Relaxed structures: Fm-3m Cu(110) on Pnma YF3(010)

3 cells of Cu(110) on 1 of YF3(010), with [1-1-2] along [001]; the film is strained by +3.0% and −0.7% in the plane and −0.3% along its normal. The learned potential PET-MAD placed the film on the substrate, for up to three pairs of terminations. DFT then relaxed up to 6 Å on each side of the interface, with the rest of the substrate held and the rest of the film rigid, and the same atoms of each slab alone.

The interface (Cu30F36Y12), relaxed in r2SCAN+rVV10:
78
Lattice="4.3396 0 0 0 6.3697 0 0 0 46.08" pbc="T T F"
F 3.741 1.006 6.663
F 2.769 4.191 6.663
F 1.725 0.131 7.888
Y 2.512 2.375 7.932
F 0.448 3.318 7.888
Y 3.999 5.559 7.931
F 3.79 1.052 9.248
F 2.72 4.237 9.25
F 1.651 2.14 10.083
F 0.52 5.327 10.083
Y 0.273 0.836 11.375
F 3.97 3.051 11.384
Y 1.893 4.021 11.375
F 2.541 6.234 11.384
F 1.659 2.127 12.663
F 0.511 5.311 12.663
F 3.829 1.058 13.526
F 2.68 4.243 13.526
F 1.801 0.134 14.803
Y 2.441 2.351 14.803
F 0.369 3.319 14.803
Y 4.068 5.535 14.803
F 3.829 1.058 16.081
F 2.68 4.243 16.081
F 1.659 2.127 16.943
F 0.511 5.311 16.943
Y 0.272 0.834 18.221
F 3.97 3.051 18.221
Y 1.898 4.019 18.221
F 2.539 6.236 18.221
F 1.659 2.127 19.498
F 0.511 5.311 19.498
F 3.829 1.058 20.361
F 2.68 4.243 20.361
F 1.797 0.139 21.633
Y 2.443 2.355 21.636
F 0.374 3.325 21.626
Y 4.064 5.536 21.638
F 3.817 1.054 22.924
F 2.701 4.231 22.939
F 1.626 2.142 23.757
F 0.551 5.317 23.76
Y 0.29 0.825 25.05
F 3.941 3.061 25.119
Y 1.875 4.007 25.089
F 2.592 6.219 25.083
F 1.659 2.098 26.267
F 0.544 5.364 26.286
Cu 1.954 1.651 28.394
Cu 0.477 5.864 28.418
Cu 3.368 3.764 28.473
Cu 4.115 1.627 29.528
Cu 2.651 5.894 29.543
Cu 1.211 3.757 29.571
Cu 1.939 1.639 30.821
Cu 0.489 5.889 30.833
Cu 3.389 3.765 30.87
Cu 4.11 1.644 32.073
Cu 1.219 3.767 32.085
Cu 2.661 5.893 32.079
Cu 1.941 1.647 33.31
Cu 3.387 3.771 33.329
Cu 0.492 5.897 33.313
Cu 4.11 1.649 34.568
Cu 1.216 3.772 34.568
Cu 2.663 5.896 34.568
Cu 1.94 1.649 35.8
Cu 3.387 3.772 35.8
Cu 0.494 5.896 35.8
Cu 4.111 1.652 37.03
Cu 1.218 3.775 37.03
Cu 2.664 5.899 37.03
Cu 1.94 1.65 38.324
Cu 3.387 3.773 38.324
Cu 0.494 5.896 38.324
Cu 4.109 1.649 39.446
Cu 1.216 3.772 39.446
Cu 2.663 5.896 39.446

The strained slab of Fm-3m Cu(110) alone (Cu30), relaxed in r2SCAN+rVV10:
30
Lattice="4.3396 0 0 0 6.3697 0 0 0 24" pbc="T T F"
Cu 1.928 1.661 6.502
Cu 3.374 3.784 6.504
Cu 0.483 5.906 6.503
Cu 4.099 1.66 7.619
Cu 1.205 3.783 7.621
Cu 2.654 5.908 7.621
Cu 1.93 1.662 8.918
Cu 3.375 3.785 8.918
Cu 0.483 5.908 8.918
Cu 4.1 1.661 10.14
Cu 1.207 3.785 10.141
Cu 2.653 5.908 10.141
Cu 1.931 1.663 11.38
Cu 3.377 3.786 11.38
Cu 0.484 5.91 11.38
Cu 4.101 1.665 12.62
Cu 1.208 3.788 12.62
Cu 2.654 5.912 12.62
Cu 1.931 1.665 13.852
Cu 3.378 3.788 13.852
Cu 0.485 5.912 13.852
Cu 4.102 1.668 15.082
Cu 1.209 3.791 15.082
Cu 2.655 5.914 15.082
Cu 1.931 1.666 16.376
Cu 3.378 3.789 16.376
Cu 0.485 5.912 16.376
Cu 4.1 1.665 17.498
Cu 1.207 3.788 17.498
Cu 2.654 5.912 17.498
